Relaxed structures: Pd(001) on WO3(001) (monoclinic tungsten trioxide structure)

The metal film is strained to fit the substrate, and the learned potential PET-MAD placed it. DFT then relaxed the substrate's upper half and the film's two nearest planes, with the rest of the film rigid.

The substrate's slab alone (48 O and 16 W atoms), relaxed in r2SCAN+rVV10:
64
Lattice="7.2767 0 0 0 7.4324 0 0 0 34.7259" pbc="T T F"
O 5.544 0.292 5.5
O 2.495 3.862 5.516
O 0.443 0.199 7.166
W 5.81 0.164 7.158
O 0.349 3.53 7.195
W 2.249 3.606 7.164
O 2.436 1.771 7.266
O 6.014 5.604 7.262
O 5.695 1.956 7.661
O 1.993 5.554 7.687
O 4.001 7.247 7.718
O 4.058 3.915 7.767
W 5.916 3.893 7.898
W 2.147 7.356 7.901
O 1.942 3.378 9.484
O 6.154 7.291 9.467
O 1.895 0.189 9.588
O 6.216 4.09 9.584
W 5.929 0.155 11.164
O 4.07 0.284 11.188
O 6.212 1.935 11.239
W 2.243 3.537 11.184
O 4.108 3.466 11.165
O 2.493 5.518 11.187
O 2.046 1.812 11.741
O 5.605 5.664 11.728
W 2.287 7.246 11.736
W 5.888 3.876 11.767
O 0.48 4.001 11.773
O 0.415 7.172 11.783
O 5.633 3.509 13.427
O 2.609 7.055 13.41
O 5.634 0.377 13.523
O 2.61 3.924 13.506
O 0.556 0.26 15.135
W 5.969 0.164 15.191
O 2.64 1.774 15.21
O 0.487 3.429 15.154
W 2.352 3.562 15.166
O 6.196 5.608 15.199
O 2.031 5.505 15.688
O 5.756 1.898 15.751
W 5.997 3.87 15.754
O 4.136 3.964 15.772
O 4.176 7.148 15.751
W 2.323 7.283 15.765
O 2.021 3.385 17.344
O 6.372 7.207 17.343
O 2.08 0.158 17.458
O 6.308 4.015 17.454
W 6.051 0.001 19.022
W 2.292 3.642 19.028
O 5.861 1.805 19.225
O 4.146 3.816 19.17
O 4.209 7.187 19.16
O 2.155 5.478 19.27
O 2.56 1.835 19.645
O 6.128 5.594 19.712
O 0.496 0.104 19.771
O 0.572 3.467 19.763
W 5.963 3.75 19.785
W 2.392 7.388 19.766
O 5.665 3.517 21.426
O 2.663 7.169 21.414

The strained film alone (32 Pd atoms), relaxed in r2SCAN+rVV10:
32
Lattice="7.2767 0 0 0 7.4324 0 0 0 34.7259" pbc="T T F"
Pd 0.401 0.059 22.919
Pd 3.993 0.912 22.923
Pd 6.264 2.322 22.926
Pd 1.769 2.368 22.927
Pd 4.039 3.773 22.919
Pd 0.353 4.628 22.921
Pd 2.624 6.037 22.927
Pd 5.407 6.083 22.927
Pd 2.191 0.49 25.022
Pd 5.837 0.493 25.021
Pd 2.198 4.209 25.022
Pd 5.829 4.206 25.021
Pd 4.012 2.346 25.185
Pd 0.377 2.354 25.199
Pd 0.374 6.062 25.183
Pd 4.015 6.07 25.199
Pd 0.376 0.491 27.219
Pd 4.014 0.491 27.219
Pd 2.195 2.349 27.219
Pd 5.833 2.349 27.219
Pd 0.376 4.207 27.219
Pd 4.014 4.207 27.219
Pd 2.195 6.065 27.219
Pd 5.833 6.065 27.219
Pd 2.195 0.491 29.165
Pd 5.833 0.491 29.165
Pd 0.376 2.349 29.165
Pd 4.014 2.349 29.165
Pd 2.195 4.207 29.165
Pd 5.833 4.207 29.165
Pd 0.376 6.065 29.165
Pd 4.014 6.065 29.165

The substrate's slab alone (48 O and 16 W atoms), relaxed in r2SCAN+rVV10:
64
Lattice="7.2767 0 0 0 7.4324 0 0 0 34.7259" pbc="T T F"
O 5.544 0.292 5.5
O 2.495 3.862 5.516
O 0.443 0.199 7.166
W 5.81 0.164 7.158
O 0.349 3.53 7.195
W 2.249 3.606 7.164
O 2.436 1.771 7.266
O 6.014 5.604 7.262
O 5.695 1.956 7.661
O 1.993 5.554 7.687
O 4.001 7.247 7.718
O 4.058 3.915 7.767
W 5.916 3.893 7.898
W 2.147 7.356 7.901
O 1.942 3.378 9.484
O 6.154 7.291 9.467
O 1.895 0.189 9.588
O 6.216 4.09 9.584
W 5.929 0.155 11.164
O 4.07 0.284 11.188
O 6.212 1.935 11.239
W 2.243 3.537 11.184
O 4.108 3.466 11.165
O 2.493 5.518 11.187
O 2.046 1.812 11.741
O 5.605 5.664 11.728
W 2.287 7.246 11.736
W 5.888 3.876 11.767
O 0.48 4.001 11.773
O 0.415 7.172 11.783
O 5.633 3.509 13.427
O 2.609 7.055 13.41
O 5.634 0.377 13.523
O 2.61 3.924 13.506
W 5.958 0.188 15.197
O 0.552 0.26 15.15
O 2.639 1.768 15.204
O 0.488 3.431 15.16
W 2.36 3.556 15.167
O 6.197 5.62 15.189
O 5.752 1.914 15.747
W 6.005 3.897 15.747
O 2.032 5.497 15.695
O 4.174 7.148 15.744
O 4.136 3.966 15.768
W 2.316 7.276 15.769
O 2.029 3.341 17.349
O 6.351 7.241 17.345
O 6.305 4.06 17.448
O 2.091 0.141 17.466
W 6.101 0.081 19.031
W 2.331 3.537 19.035
O 4.246 0.188 19.218
O 6.256 1.882 19.237
O 4.19 3.521 19.161
O 2.552 5.477 19.276
O 2.234 1.829 19.67
O 0.621 3.906 19.738
O 5.811 5.665 19.672
W 5.997 3.833 19.767
O 0.527 7.236 19.767
W 2.439 7.266 19.776
O 5.75 3.564 21.413
O 2.704 7.142 21.435

The strained film alone (32 Pd atoms), relaxed in r2SCAN+rVV10:
32
Lattice="7.2767 0 0 0 7.4324 0 0 0 34.7259" pbc="T T F"
Pd 0.48 0.02 22.898
Pd 4.118 0.02 22.898
Pd 2.299 1.878 22.898
Pd 5.937 1.878 22.898
Pd 0.48 3.736 22.898
Pd 4.118 3.736 22.898
Pd 2.299 5.594 22.898
Pd 5.937 5.594 22.898
Pd 2.299 0.02 24.991
Pd 5.937 0.02 24.991
Pd 0.479 1.878 24.991
Pd 4.118 1.878 24.991
Pd 2.299 3.737 24.991
Pd 5.937 3.737 24.991
Pd 0.479 5.595 24.991
Pd 4.118 5.595 24.991
Pd 0.479 0.02 27.114
Pd 4.118 0.02 27.114
Pd 2.298 1.878 27.114
Pd 5.937 1.878 27.114
Pd 0.479 3.736 27.114
Pd 4.118 3.736 27.114
Pd 2.298 5.595 27.114
Pd 5.937 5.595 27.114
Pd 2.298 0.02 29.06
Pd 5.937 0.02 29.06
Pd 0.479 1.878 29.06
Pd 4.117 1.878 29.06
Pd 2.298 3.736 29.06
Pd 5.937 3.736 29.06
Pd 0.479 5.595 29.06
Pd 4.117 5.595 29.06
